Relaxed structures: amorphous Si81Ge19 oxide

A learned potential made each cell by melting and quenching, and DFT then relaxed it at 0 K.

A cell of the glass, with its volume free (Ge6O66Si27), relaxed in r2SCAN+rVV10:
99
Lattice="11.2826 0 0 0 11.2826 0 0 0 11.2826" pbc="T T T"
Si 8.721 1.449 0.001
O 7.93 0.074 0.266
Ge 9.713 8.245 0.319
O 2.796 4.871 0.57
O 10.552 9.701 0.779
Si 8.313 5.856 0.919
Si 7.488 9.96 0.922
O 5.913 9.959 1.229
O 3.346 10.106 1.271
O 9.402 1.885 1.413
O 9.454 6.895 1.437
O 6.787 6.236 1.489
O 1.201 2.875 1.558
O 8.178 4.341 1.556
O 0.996 0.024 1.759
Si 1.872 4.359 1.815
O 5.245 3.977 1.856
Si 6.67 4.715 2.129
Si 0.245 9.888 2.063
O 0.971 5.678 2.164
Si 4.639 9.924 2.233
O 0.972 8.441 2.302
O 8.213 9.683 2.333
Si 1.154 1.494 2.481
O 4.579 8.453 2.939
Si 9.562 1.86 3.039
O 2.801 4.086 3.101
Si 1.098 7.022 3.109
Si 4.397 4.08 3.282
O 4.669 11.201 3.273
O 2.475 1.356 3.375
O 11.127 1.688 3.401
O 10.63 10.123 3.376
Si 9.036 10.314 3.548
O 8.712 0.612 3.643
O 6.789 4.396 3.719
O 4.661 5.675 3.658
O 9.105 3.154 3.849
O 2.525 7.094 3.861
Si 4.137 7.208 3.902
O 4.672 2.636 4.028
Si 3.923 1.167 4.051
O 11.23 6.893 4.235
O 8.847 5.708 4.446
Si 8.167 4.239 4.546
O 8.633 9.44 4.81
Si 10.137 6.28 5.238
O 4.78 7.607 5.337
O 3.749 0.781 5.604
O 7.783 3.774 6.039
O 10.647 4.991 6.082
O 9.662 7.462 6.24
Si 9.343 9.054 6.196
O 10.72 9.881 6.397
O 5.551 5.05 6.623
Ge 4.86 6.653 6.787
O 1.99 10.59 6.901
Si 3.31 0.253 7.051
O 3.173 6.411 7.143
Si 6.787 4.191 7.242
O 8.191 9.482 7.232
Si 0.5 10.37 7.511
Si 10.917 4.504 7.603
O 4.588 10.76 7.696
O 1.231 4.632 7.789
O 10.376 2.995 7.92
O 5.756 7.637 7.917
O 6.346 2.839 8.029
O 11.254 0.495 8.099
O 2.945 1.479 8.072
O 7.576 5.129 8.271
Si 2.338 5.678 8.322
Ge 7.183 8.576 8.308
O 10.15 5.515 8.602
O 0.57 9.226 8.639
Si 10.83 1.802 8.941
O 8.405 7.521 8.922
Si 8.679 5.949 9.084
O 3.417 4.844 9.171
O 1.598 6.821 9.16
Si 5.225 10.711 9.192
O 6.616 9.905 9.261
Ge 2.333 1.533 9.714
O 0.842 2.408 9.713
Ge 6.212 2.5 9.747
O 5.461 0.916 9.803
Si 0.888 8.118 9.76
O 9.794 1.324 10.078
O 4.199 9.854 10.097
O 10.772 7.601 10.394
O 2.048 11.261 10.42
O 5.507 3.929 10.5
O 8.502 5.639 10.641
O 7.658 2.518 10.701
Ge 3.777 4.062 10.67
O 3.367 2.371 10.814
O 1.894 8.737 10.871
Si 2.886 10.002 11.009
O 8.063 8.754 11.254

A cell of the glass, with its volume free (Ge7O68Si27), relaxed in r2SCAN+rVV10:
102
Lattice="11.2222 0 0 0 11.2222 0 0 0 11.2222" pbc="T T T"
O 8.987 0.009 0.022
Ge 1.894 0.071 0.043
O 4.703 3.943 0.034
O 3.455 10.542 0.247
Si 0.396 4.845 0.333
O 5.189 8.515 0.36
O 9.867 8.662 0.383
Si 8.634 9.72 0.555
Ge 6.299 4.017 0.755
O 7.372 7.096 0.97
Si 0.077 9.06 1.003
O 10.342 4.301 1.198
O 6.702 2.403 1.259
O 1.587 5.357 1.317
O 1.406 1.028 1.407
O 0.89 7.863 1.693
O 8.077 9.566 2.093
O 10.877 10.169 2.099
O 6.364 4.917 2.277
Si 1.678 6.603 2.348
Ge 6.896 6.571 2.541
O 3.197 7.061 2.638
Ge 10.278 3.434 2.714
O 9.046 2.181 2.772
Ge 7.291 1.99 2.85
Si 1.346 1.416 2.979
O 0.707 2.915 3.041
O 6.916 0.319 3.144
O 5.699 7.669 3.11
O 3.807 9.505 3.479
Si 7.812 10.267 3.548
O 2.817 1.101 3.605
O 8.275 6.699 3.59
Si 4.185 7.92 3.591
O 1.03 6.095 3.74
Si 10.734 10.462 3.663
O 0.348 0.575 3.931
O 9.765 4.514 3.943
O 6.254 2.627 4.132
O 9.237 10.737 4.136
O 0.124 9.184 4.417
Ge 3.393 10.896 4.473
Si 9.053 5.762 4.652
O 7.156 9.452 4.795
O 4.891 0.321 5.072
O 4.082 7.387 5.123
Si 0.649 6.272 5.297
Si 5.701 1.714 5.37
O 10.259 6.567 5.4
O 2.187 10.255 5.585
O 7.986 5.239 5.757
Si 1.016 9.14 5.77
O 1.44 7.568 5.886
O 0.973 4.908 6.158
O 6.999 1.271 6.27
O 4.713 2.65 6.302
Si 7.141 9.158 6.41
Si 4.598 7.728 6.612
O 6.234 7.797 6.608
O 9.845 3.78 6.793
O 8.641 9.049 7.012
O 0.07 9.492 7.021
Si 8.411 4.489 7.13
O 4.046 9.184 7.073
Si 0.101 4.167 7.326
O 6.342 10.29 7.277
O 7.49 3.299 7.624
O 3.819 0.405 7.712
O 3.927 6.762 7.721
Si 7.232 1.736 7.823
Ge 4.377 2.048 7.923
Si 9.989 9.153 7.925
Si 4.828 10.348 7.878
O 0.805 2.894 8.065
O 10.92 5.235 8.441
O 8.16 5.55 8.352
O 8.337 1.009 8.701
O 5.886 1.667 8.732
O 1.435 7.09 8.677
O 10.161 7.761 8.739
O 3.513 3.18 8.916
O 5.58 4.771 8.89
Si 2.988 6.959 9.038
O 9.976 10.34 9.008
Si 11.201 6.621 9.177
Si 6.947 5.479 9.419
O 5.027 10.042 9.445
Si 0.728 2.356 9.619
Si 9.441 0.449 9.729
Si 4.26 4.374 9.749
O 6.478 6.998 9.768
O 1.838 1.184 9.915
O 10.523 1.64 9.903
O 3.233 5.61 9.902
O 3.227 8.269 9.944
O 0.917 3.632 10.609
Si 4.186 9.362 10.634
O 11.154 6.178 10.736
O 7.523 9.231 10.711
O 7.398 4.643 10.756
Si 6.617 7.953 11.057
O 0.89 9.873 11.077

A cell of the glass, with its volume free (Ge6O66Si27), relaxed in r2SCAN+rVV10:
99
Lattice="11.5677 0 0 0 11.5677 0 0 0 11.5677" pbc="T T T"
O 11.407 5.398 0.119
O 2.418 8.842 0.302
O 9.143 0.751 0.396
O 6.152 5.483 0.436
O 8.766 6.795 0.362
O 9.639 3.288 0.834
O 11.043 10.455 1.002
Ge 10.282 6.278 1.112
Ge 7.18 6.748 1.114
Si 4.358 0.256 1.344
O 6.417 8.314 1.261
Si 6.776 9.902 1.328
O 11.078 7.769 1.468
O 2.969 11.03 1.563
Si 2.573 9.49 1.786
O 5.551 10.832 1.83
Si 11.256 9.244 2.077
O 4.229 1.586 2.27
O 8.034 10.221 2.279
Si 9.669 3.642 2.414
O 9.965 5.24 2.491
O 1.201 9.372 2.603
O 3.693 8.743 2.67
O 7.419 6.282 2.771
O 8.27 3.06 3.004
O 9.857 0.475 3.182
O 10.858 2.889 3.204
O 4.791 6.446 3.317
O 10.263 9.467 3.331
Si 9.118 10.612 3.39
O 6.093 4.214 3.722
Si 6.23 5.814 3.75
O 0.878 0.908 3.862
Si 10.908 1.455 3.93
Si 3.984 7.751 3.878
Ge 4.419 1.605 4.014
O 6.182 1.579 4.076
Si 7.056 2.964 4.063
O 2.598 7.278 4.624
O 3.317 0.408 4.777
O 8.398 10.65 4.81
O 4.04 3.063 4.895
O 4.957 8.387 5.044
Si 1.777 0.805 5.222
O 6.641 6.367 5.227
O 10.535 1.575 5.513
O 7.715 3.102 5.522
O 2.231 4.818 5.611
Si 2.694 6.327 5.935
O 1.826 2.252 5.969
Si 2.924 3.419 6.023
Si 5.557 7.241 6.063
O 4.28 6.266 6.332
O 0.866 11.512 6.29
Si 8.451 10.541 6.398
Si 11.017 0.657 6.776
O 8.458 8.98 6.798
O 7.078 11.26 6.907
O 9.81 11.172 7.03
Ge 7.328 3.479 7.149
O 1.934 6.817 7.27
O 6.181 7.832 7.413
O 3.546 3.48 7.53
O 6.109 4.703 7.469
O 8.844 4.121 7.682
Si 7.706 8.1 7.917
O 6.702 2.092 7.994
O 11.223 1.543 8.108
O 8.498 6.73 8.11
Si 6.65 0.506 8.24
Ge 4.659 4.475 8.441
O 5.162 0.11 8.78
Si 8.884 5.319 8.776
Si 2.426 6.631 8.814
O 3.899 5.957 8.949
O 7.75 0.078 9.336
O 10.389 5.425 9.297
O 7.642 8.941 9.29
O 2.533 8.12 9.405
Si 11.035 2.005 9.641
O 1.392 5.709 9.615
O 7.827 4.982 9.942
O 2.737 10.796 9.864
O 9.474 2.397 9.959
O 0.338 3.336 9.979
O 5.158 3.736 9.959
Si 8.065 10.259 10.108
Si 4.345 11.171 10.077
Si 0.092 4.941 10.155
Si 3.014 9.245 10.418
O 9.652 10.255 10.419
O 4.643 9.579 10.507
O 11.391 0.747 10.633
Ge 6.576 4.211 10.861
O 4.562 0.612 11.336
Si 8.823 2.263 11.448
O 7.168 10.351 11.417
Si 10.349 11.337 11.419
O 7.253 2.699 11.469

A cell of the glass, with its volume free (Ge6O66Si27), relaxed in r2SCAN+rVV10:
99
Lattice="11.3077 0 0 0 11.3077 0 0 0 11.3077" pbc="T T T"
O 7.463 3.988 0.165
O 2.209 0.907 0.27
Ge 8.481 7.036 0.326
O 6.849 6.434 0.435
O 0.003 3.58 0.593
Si 1.902 10.656 0.573
O 4.834 4.714 0.759
O 3.383 9.97 0.8
Si 6.426 4.943 0.947
Ge 7.957 9.524 1.113
O 9.23 10.692 1.133
Ge 4.875 10.84 1.115
Si 3.479 3.945 1.233
O 6.281 9.797 1.388
O 2.184 4.788 1.777
O 8.611 8.03 1.793
O 0.87 10.546 1.839
Si 0.685 4.152 1.931
O 3.823 2.773 2.299
Ge 10.527 10.805 2.353
O 6.732 4.802 2.521
O 4.594 0.272 2.637
O 10.961 5.195 2.635
O 10.209 1.113 2.86
O 0.844 2.9 2.967
Si 4.04 1.589 3.38
O 4.404 5.392 3.515
O 10.178 9.721 3.643
Si 10.97 2.167 3.809
Si 6.011 5.345 3.855
Si 10.191 4.906 4.047
O 8.861 5.779 4.103
O 2.732 1.185 4.232
O 9.9 3.317 4.216
O 5.203 1.956 4.421
O 2.029 6.445 4.398
O 6.577 6.784 4.357
Si 3.329 5.554 4.719
O 0.289 1.406 5.086
O 6.377 4.343 5.069
Si 8.023 6.739 5.106
Si 10.094 9.01 5.084
O 0.056 8.024 5.247
O 8.701 8.194 5.172
O 2.876 4.115 5.326
O 11.118 5.369 5.277
Si 1.802 1.065 5.55
Si 0.806 6.621 5.478
Ge 5.797 2.879 5.741
O 4.247 6.202 5.882
O 1.851 10.876 6.14
O 2.986 8.479 6.188
O 10.093 10.119 6.264
O 7.109 1.967 6.407
O 6.492 10.547 6.534
O 7.935 6.07 6.577
O 2.24 2.073 6.738
Si 3.055 3.461 6.824
Si 4.079 7.456 6.856
O 4.649 3.15 7.03
O 1.347 6.45 6.966
O 5.448 8.278 6.987
Si 2.521 9.755 7.074
Si 7.063 0.602 7.243
Si 5.477 9.802 7.616
O 3.92 10.28 7.745
Si 9.512 10.384 7.748
O 8.566 0.395 7.792
O 2.552 4.41 8.03
Si 8.371 5.953 8.123
O 8.581 9.119 8.142
O 9.898 6.429 8.249
O 1.493 9.22 8.183
Si 2.165 5.987 8.282
O 3.544 6.873 8.281
O 5.852 0.525 8.359
O 8.06 4.521 8.81
O 10.67 10.522 8.851
O 7.409 6.973 8.995
O 6.15 9.426 9.092
Si 7.5 8.563 9.172
O 3.544 1.676 9.378
Si 0.407 9.374 9.376
O 10.945 4.638 9.506
O 6.607 2.582 9.582
O 1.274 6.343 9.553
Si 10.876 6.345 9.604
Ge 5.266 1.473 9.696
O 0.832 2.29 9.82
O 10.91 8.064 9.801
Si 7.926 3.436 10.011
O 9.38 2.698 10.223
Si 10.926 3.3 10.34
Si 2.323 2.053 10.431
O 1.199 9.971 10.636
O 8.057 8.684 10.752
O 9.799 6.177 10.995
O 5.443 0.687 11.245
O 2.913 3.355 11.154

A cell of the glass, with its volume free (Ge6O66Si27), relaxed in r2SCAN+rVV10:
99
Lattice="11.5528 0 0 0 11.5528 0 0 0 11.5528" pbc="T T T"
O 2.703 9.828 0.009
O 4.463 5.376 0.067
Si 4.976 3.837 0.246
O 6.62 3.86 0.192
Si 0.04 0.753 0.42
Ge 10.55 2.976 0.385
O 7.317 9.666 0.465
Ge 5.225 6.791 0.779
O 10.687 8.625 0.823
O 0.412 2.209 1.171
O 9.254 3.692 1.305
O 4.033 7.96 1.272
Si 3.407 9.453 1.396
O 11.477 11.038 1.386
O 4.534 3.252 1.666
O 4.546 10.548 1.72
Si 7.792 9.507 2.018
Si 10.695 9.765 1.98
O 6.042 6.234 2.231
O 8.032 7.931 2.303
O 9.193 10.245 2.296
O 2.308 9.584 2.564
Si 8.575 3.859 2.779
O 7.117 3.221 2.943
O 5.638 0.996 2.993
Ge 5.476 2.705 2.999
O 6.734 10.141 3.041
O 8.437 5.444 3.107
Si 7.375 6.669 3.071
Si 5.36 10.981 3.05
O 11.458 9.24 3.325
O 0.703 0.062 3.733
Si 1.259 10.065 3.696
O 9.541 3.072 3.81
O 4.542 3.434 4.266
O 4.574 10.568 4.398
O 0.485 2.626 4.547
O 6.961 7.128 4.566
O 2.818 0.948 4.748
Si 1.197 1.176 4.797
Si 10.543 3.108 5.058
O 2.1 9.951 5.105
Si 3.329 11.023 5.314
O 10.431 4.604 5.688
Si 4.46 3.017 5.811
O 5.195 1.578 5.929
Ge 7.425 7.619 6.179
O 0.816 0.744 6.325
O 10.144 2.079 6.274
O 3.611 6.669 6.34
O 2.965 3.162 6.425
O 8.921 6.663 6.446
O 5.759 8.454 6.629
O 5.369 4.036 6.659
O 8.238 9.075 6.722
Si 9.43 5.196 6.82
O 3.801 11.17 6.863
O 8.048 4.297 6.975
Si 5.124 0.539 7.172
Si 4.914 7.224 7.204
O 6.435 11.212 7.208
Si 11.381 1.635 7.251
O 6.322 6.272 7.268
Si 6.564 4.639 7.487
O 0.577 3.033 7.625
Si 2.689 6.612 7.732
Si 2.113 3.513 7.769
O 1.481 7.681 7.803
O 11.137 9.703 7.94
Ge 7.47 10.058 7.939
O 2.182 5.114 8.055
O 10.235 5.112 8.246
O 10.999 0.771 8.542
O 5.026 1.498 8.47
O 8.793 11.049 8.453
O 4.029 7.145 8.603
Si 0.748 8.827 8.687
Si 10.339 10.867 8.796
O 2.673 2.616 8.978
O 6.299 4.359 9.049
O 1.83 9.934 9.189
O 6.762 9.286 9.362
Si 3.908 1.791 9.597
O 8.836 3.207 9.704
Si 9.828 4.566 9.705
O 11.546 8.039 9.922
O 3.531 0.3 10.083
Ge 7.493 4.21 10.31
O 10.457 10.347 10.348
O 8.658 5.553 10.358
Si 2.293 10.876 10.422
O 8.888 8.233 10.467
O 4.483 2.764 10.722
O 11.035 4.184 10.726
Si 7.333 8.637 10.746
Si 10.379 8.766 10.796
O 1.154 0.366 10.882
O 6.372 7.376 11.136
O 10.177 1.333 11.341
